Relaxed point defects in TiPtO4 (Cmmm)

Each is one defect in a periodic cell, named by the atoms that it adds and removes. Nearby atoms may have rearranged, and its site needn't be the most stable one. Unless it was free, the lattice is the bulk crystal's, which may come from another functional.

One O vacancy (O63Pt16Ti16), relaxed in r2SCAN:
95
Lattice="-6.4835 -6.4321 6.1397 6.4835 -6.4321 6.1397 6.4835 6.4321 6.1397" pbc="T T T"
O 0.034 -1.219 1.489
O 1.968 0 3.018
Ti -3.239 -3.217 3.085
O 1.278 -3.209 3.063
Ti 0.047 0 3.082
O -3.235 -4.439 4.632
O 3.235 -4.438 4.596
Pt 0.005 -3.217 4.601
O 3.234 -1.992 4.606
O 0.007 -1.223 4.593
Pt 3.224 0 4.595
O 3.234 1.992 4.606
O -1.935 -6.432 6.14
Ti 0.038 -6.432 6.14
O 1.961 -6.432 6.14
O 4.474 -6.432 6.14
Ti 6.306 -6.432 6.14
Ti -3.233 -3.227 6.14
O -1.264 -3.211 6.14
O 1.275 -3.22 6.14
Ti 3.238 -3.204 6.14
O 5.209 -3.226 6.14
O 1.946 0 6.14
O 4.491 0 6.14
Ti 3.238 3.204 6.14
O 5.209 3.226 6.14
Pt -3.241 -6.432 7.561
O 6.518 -5.213 7.629
O -3.235 -4.439 7.647
O 0 -7.657 7.677
Pt 3.221 -6.432 7.695
O 0 -5.208 7.677
O 3.235 -4.438 7.683
Pt 0.005 -3.217 7.678
Pt 6.488 -3.219 7.669
O 3.234 -1.992 7.673
O 0.007 -1.223 7.687
O 6.482 -1.227 7.669
Pt 3.224 0 7.684
O 6.482 1.227 7.669
O 3.234 1.992 7.673
Pt 6.488 3.219 7.669
O 1.278 -9.655 9.216
O -1.27 -9.648 9.213
O -1.97 -6.432 9.247
Ti -0.047 -6.432 9.216
O 1.965 -6.432 9.218
O 4.524 -6.432 9.198
Ti -3.239 -3.217 9.195
O -1.27 -3.216 9.213
O 1.278 -3.209 9.216
Ti 3.245 -3.215 9.225
O 5.213 -3.216 9.206
O 7.761 -3.223 9.203
Ti 0.047 0 9.198
O 4.514 0 9.172
Ti 6.436 0 9.203
O 8.448 0 9.201
O 5.213 3.216 9.206
O 1.968 0 9.261
O 3.248 -8.42 10.736
Pt 3.247 -6.432 10.742
O 6.491 -5.209 10.732
O 3.248 -4.444 10.736
Pt 6.489 -3.215 10.741
O 9.719 -1.994 10.736
O 6.483 -1.224 10.742
Pt 9.705 0 10.725
O 6.483 1.224 10.742
Pt 0.005 -9.651 10.75
O -0.002 -7.659 10.75
O -0.002 -5.205 10.75
Pt 0.005 -3.213 10.75
O 3.248 -1.993 10.772
O 0.034 -1.219 10.791
Pt 3.242 0 10.858
O 1.28 -9.649 12.279
Ti 0.003 -6.432 12.279
O 1.971 -6.432 12.279
O 4.526 -6.432 12.279
Ti 6.479 -6.432 12.279
O 1.28 -3.215 12.279
Ti 3.25 -3.205 12.279
O 5.219 -3.221 12.279
O 7.758 -3.212 12.279
O 3.248 -8.42 13.823
Pt 3.247 -6.432 13.817
O 6.491 -5.209 13.827
O 3.248 -4.444 13.823
Pt 6.489 -3.215 13.818
O 3.248 -1.993 13.787
O 9.719 -1.994 13.823
Ti 3.245 -3.215 15.334
O 4.524 -6.432 15.361
O 6.518 -5.213 16.93
